Relaxed crystal structures

ScSi (P-62m), relaxed in r2SCAN:
{"group": "P-62m", "cell": {"a": 7.215, "c": 5.408}, "sites": [["Sc", "3f", 0.3205, 0, 0], ["Sc", "3g", 0.6541, 0, 0.5], ["Si", "2e", 0, 0, 0.2769], ["Si", "4h", "1/3", "2/3", 0.231]]}

ScSi (Cmcm), relaxed in r2SCAN:
{"group": "Cmcm", "cell": {"a": 4.068, "b": 21.05, "c": 3.642}, "sites": [["Sc", "4c", 0, 0.0646, 0.25], ["Sc", "4c", 0, 0.3187, 0.25], ["Si", "4c", 0, 0.4629, 0.25], ["Si", "4c", 0, 0.1885, 0.25]]}

Sc2SiAs (Cmcm), no spin, relaxed in r2SCAN:
{"group": "Cmcm", "cell": {"a": 3.966, "b": 20.93, "c": 3.745}, "sites": [["Sc", "4c", 0, 0.0631, 0.25], ["Sc", "4c", 0, 0.3166, 0.25], ["Si", "4c", 0, 0.461, 0.25], ["As", "4c", 0, 0.1875, 0.25]]}

ScSi (Cmcm), relaxed in r2SCAN:
{"group": "Cmcm", "cell": {"a": 4.111, "b": 25.967, "c": 5.786}, "sites": [["Sc", "4c", 0, 0.9784, 0.25], ["Sc", "4c", 0, 0.1028, 0.25], ["Sc", "4c", 0, 0.3679, 0.25], ["Sc", "4c", 0, 0.7201, 0.25], ["Si", "8f", 0, 0.5468, 0.0456], ["Si", "8f", 0, 0.1844, 0.9592]]}

ScSi (Pmma), relaxed in r2SCAN:
{"group": "Pmma", "cell": {"a": 5.822, "b": 4.115, "c": 9.499}, "sites": [["Sc", "2e", 0.25, 0, 0.2299], ["Sc", "2e", 0.25, 0, 0.5661], ["Sc", "2f", 0.25, 0.5, 0.8748], ["Si", "2a", 0, 0, 0], ["Si", "4j", 0.0448, 0.5, 0.3735]]}

ScSi (Pmmn), relaxed in r2SCAN:
{"group": "Pmmn", "origin": 2, "cell": {"a": 5.87, "b": 4.079, "c": 18.943}, "sites": [["Sc", "2b", 0.25, 0.75, 0.9821], ["Sc", "2a", 0.25, 0.25, 0.1277], ["Sc", "2b", 0.25, 0.75, 0.8125], ["Sc", "2a", 0.25, 0.25, 0.2999], ["Sc", "2a", 0.25, 0.25, 0.6611], ["Sc", "2b", 0.25, 0.75, 0.4592], ["Si", "4f", 0.953, 0.25, 0.778], ["Si", "4f", 0.0474, 0.25, 0.9055], ["Si", "4f", 0.9581, 0.25, 0.4104]]}

ScSi (Amm2), relaxed in r2SCAN:
{"group": "Amm2", "cell": {"a": 5.789, "b": 4.107, "c": 45.192}, "sites": [["Sc", "2b", 0.5, 0, 0.0076], ["Sc", "2a", 0, 0, 0.0535], ["Sc", "2b", 0.5, 0, 0.0786], ["Sc", "2a", 0, 0, 0.1256], ["Sc", "2b", 0.5, 0, 0.6425], ["Sc", "2a", 0, 0, 0.6939], ["Sc", "2b", 0.5, 0, 0.2274], ["Sc", "2a", 0, 0, 0.2754], ["Sc", "2b", 0.5, 0, 0.8018], ["Sc", "2a", 0, 0, 0.8565], ["Sc", "2b", 0.5, 0, 0.3749], ["Sc", "2a", 0, 0, 0.421], ["Sc", "2b", 0.5, 0, 0.4465], ["Sc", "2a", 0, 0, 0.4922], ["Si", "4c", 0.2961, 0, 0.5396], ["Si", "4c", 0.2049, 0, 0.5933], ["Si", "4c", 0.2907, 0, 0.1725], ["Si", "4c", 0.22, 0, 0.7487], ["Si", "4c", 0.2205, 0, 0.3276], ["Si", "4c", 0.2944, 0, 0.9066], ["Si", "4c", 0.2038, 0, 0.9602]]}

ScSi (Immm), relaxed in r2SCAN:
{"group": "Immm", "cell": {"a": 3.66, "b": 4.009, "c": 25.634}, "sites": [["Si", "2a", 0, 0, 0], ["Sc", "2c", 0.5, 0.5, 0], ["Sc", "4i", 0, 0, 0.1015], ["Si", "4i", 0, 0, 0.3782], ["Si", "4j", 0.5, 0, 0.3158], ["Sc", "4j", 0.5, 0, 0.2076]]}

ScSi (Cmcm), relaxed in r2SCAN:
{"group": "Cmcm", "cell": {"a": 4.018, "b": 41.387, "c": 3.654}, "sites": [["Sc", "4c", 0, 0.0325, 0.25], ["Sc", "4c", 0, 0.4048, 0.25], ["Sc", "4c", 0, 0.158, 0.25], ["Sc", "4c", 0, 0.7764, 0.25], ["Si", "4c", 0, 0.4807, 0.25], ["Si", "4c", 0, 0.0952, 0.25], ["Si", "4c", 0, 0.3294, 0.25], ["Si", "4c", 0, 0.7092, 0.25]]}
